Relaxed surfaces of Mn2Al2Ge (P4/nmm)

Miller indices refer to the conventional cell with roughly a = 3.9 Å, c = 9.4 Å. A slab's termination, or an adsorbate's site, needn't be the most stable one. Unless it was free, the lattice is the bulk crystal's, which may come from another functional.

A (001) slab (4 Al, 2 Ge and 4 Mn atoms), relaxed in RPBE:
10
Lattice="3.9327 0 0 0 3.9327 0 0 0 21.2222" pbc="T T F"
Ge 0 1.966 6.924
Al 1.966 0 7.102
Mn 0 0 8.846
Mn 1.966 1.966 8.846
Al 1.966 0 10.608
Al 0 1.966 10.614
Mn 0 0 12.376
Mn 1.966 1.966 12.376
Al 0 1.966 14.12
Ge 1.966 0 14.298

A (001) slab with H added as an adsorbate (16 Al, 8 Ge, 1 H and 16 Mn atoms, net moment 1.1 μB), relaxed in RPBE with the first 24 atoms held:
41
Lattice="7.8655 0 0 0 7.8655 0 0 0 21.2222" pbc="T T F"
Ge 0 1.966 5.674
Ge 3.933 1.966 5.674
Ge 0 5.899 5.674
Ge 3.933 5.899 5.674
Al 1.966 0 5.852
Al 5.899 0 5.852
Al 1.966 3.933 5.852
Al 5.899 3.933 5.852
Mn 0 0 7.596
Mn 3.933 0 7.596
Mn 1.966 1.966 7.596
Mn 5.899 1.966 7.596
Mn 0 3.933 7.596
Mn 3.933 3.933 7.596
Mn 1.966 5.899 7.596
Mn 5.899 5.899 7.596
Al 1.966 0 9.358
Al 5.899 0 9.358
Al 0 1.966 9.364
Al 3.933 1.966 9.364
Al 1.966 3.933 9.358
Al 5.899 3.933 9.358
Al 0 5.899 9.364
Al 3.933 5.899 9.364
Mn 3.933 3.942 11.077
Mn 1.976 5.899 11.076
Mn 5.89 5.899 11.076
Mn 3.933 7.856 11.076
Mn 0 0.023 11.161
Mn 1.943 1.966 11.161
Mn 5.923 1.966 11.161
Mn 0 3.909 11.161
Al 3.933 1.966 12.812
Al 0 5.9 12.812
Al 3.933 5.9 12.838
Al 0 1.968 13.045
Ge 2.013 3.979 12.954
Ge 5.852 3.979 12.954
Ge 2.011 7.821 12.955
Ge 5.855 7.821 12.955
H 0 1.97 14.642

A (001) slab with S added as an adsorbate (16 Al, 8 Ge, 16 Mn and 1 S atoms, net moment 1.4 μB), relaxed in RPBE with the first 24 atoms held:
41
Lattice="7.8655 0 0 0 7.8655 0 0 0 21.2222" pbc="T T F"
Ge 0 1.966 5.674
Ge 3.933 1.966 5.674
Ge 0 5.899 5.674
Ge 3.933 5.899 5.674
Al 1.966 0 5.852
Al 5.899 0 5.852
Al 1.966 3.933 5.852
Al 5.899 3.933 5.852
Mn 0 0 7.596
Mn 3.933 0 7.596
Mn 1.966 1.966 7.596
Mn 5.899 1.966 7.596
Mn 0 3.933 7.596
Mn 3.933 3.933 7.596
Mn 1.966 5.899 7.596
Mn 5.899 5.899 7.596
Al 1.966 0 9.358
Al 5.899 0 9.358
Al 0 1.966 9.364
Al 3.933 1.966 9.364
Al 1.966 3.933 9.358
Al 5.899 3.933 9.358
Al 0 5.899 9.364
Al 3.933 5.899 9.364
Mn 3.954 0.007 11.144
Mn 7.831 0.019 11.111
Mn 1.947 2.001 11.111
Mn 3.946 3.947 11.09
Mn 1.959 5.878 11.144
Mn 5.885 5.886 11.09
Mn 5.938 1.964 11.167
Mn 0.002 3.894 11.167
Ge 1.953 0.013 12.729
Al 3.939 2.024 12.792
Al 7.808 5.893 12.792
Al 3.967 5.864 12.859
Al 0.033 1.934 13.005
Ge 5.894 3.938 13.049
Ge 2.002 3.98 13.017
Ge 5.852 7.83 13.017
S 1.114 0.853 14.728

A (001) slab with S added as an adsorbate (16 Al, 8 Ge, 16 Mn and 1 S atoms, net moment 1.6 μB), relaxed in RPBE with the first 24 atoms held:
41
Lattice="7.8655 0 0 0 7.8655 0 0 0 21.2222" pbc="T T F"
Ge 0 1.966 5.674
Ge 3.933 1.966 5.674
Ge 0 5.899 5.674
Ge 3.933 5.899 5.674
Al 1.966 0 5.852
Al 5.899 0 5.852
Al 1.966 3.933 5.852
Al 5.899 3.933 5.852
Mn 0 0 7.596
Mn 3.933 0 7.596
Mn 1.966 1.966 7.596
Mn 5.899 1.966 7.596
Mn 0 3.933 7.596
Mn 3.933 3.933 7.596
Mn 1.966 5.899 7.596
Mn 5.899 5.899 7.596
Al 1.966 0 9.358
Al 5.899 0 9.358
Al 0 1.966 9.364
Al 3.933 1.966 9.364
Al 1.966 3.933 9.358
Al 5.899 3.933 9.358
Al 0 5.899 9.364
Al 3.933 5.899 9.364
Mn 1.966 1.998 11.046
Mn 3.988 0.037 11.143
Mn 7.81 0.037 11.143
Mn 3.939 3.901 11.146
Mn 7.859 3.901 11.146
Mn 1.966 5.865 11.06
Mn 5.899 5.877 11.094
Mn 5.899 1.977 11.244
Ge 1.966 7.81 12.596
Al 4.002 5.892 12.799
Al 7.796 5.892 12.799
Ge 1.966 4.113 12.936
Al 0.183 1.973 12.965
Al 3.75 1.973 12.965
Ge 5.899 3.92 13.09
Ge 5.899 7.865 13.106
S 1.966 1.222 14.582

A (001) slab (16 Al, 8 Ge and 16 Mn atoms), relaxed in RPBE with the first 24 atoms held:
40
Lattice="7.8655 0 0 0 7.8655 0 0 0 21.2222" pbc="T T F"
Ge 0 1.966 5.674
Ge 3.933 1.966 5.674
Ge 0 5.899 5.674
Ge 3.933 5.899 5.674
Al 1.966 0 5.852
Al 5.899 0 5.852
Al 1.966 3.933 5.852
Al 5.899 3.933 5.852
Mn 0 0 7.596
Mn 3.933 0 7.596
Mn 1.966 1.966 7.596
Mn 5.899 1.966 7.596
Mn 0 3.933 7.596
Mn 3.933 3.933 7.596
Mn 1.966 5.899 7.596
Mn 5.899 5.899 7.596
Al 1.966 0 9.358
Al 5.899 0 9.358
Al 0 1.966 9.364
Al 3.933 1.966 9.364
Al 1.966 3.933 9.358
Al 5.899 3.933 9.358
Al 0 5.899 9.364
Al 3.933 5.899 9.364
Mn 0.001 0 11.127
Mn 3.932 0 11.126
Mn 1.966 1.965 11.127
Mn 5.899 1.966 11.128
Mn 0 3.933 11.128
Mn 3.932 3.933 11.128
Mn 1.966 5.9 11.126
Mn 5.899 5.9 11.128
Al 0 1.966 12.873
Al 3.932 1.966 12.872
Al 0.001 5.9 12.872
Al 3.932 5.9 12.872
Ge 1.966 0 13.045
Ge 5.899 0 13.047
Ge 1.966 3.933 13.047
Ge 5.899 3.933 13.05
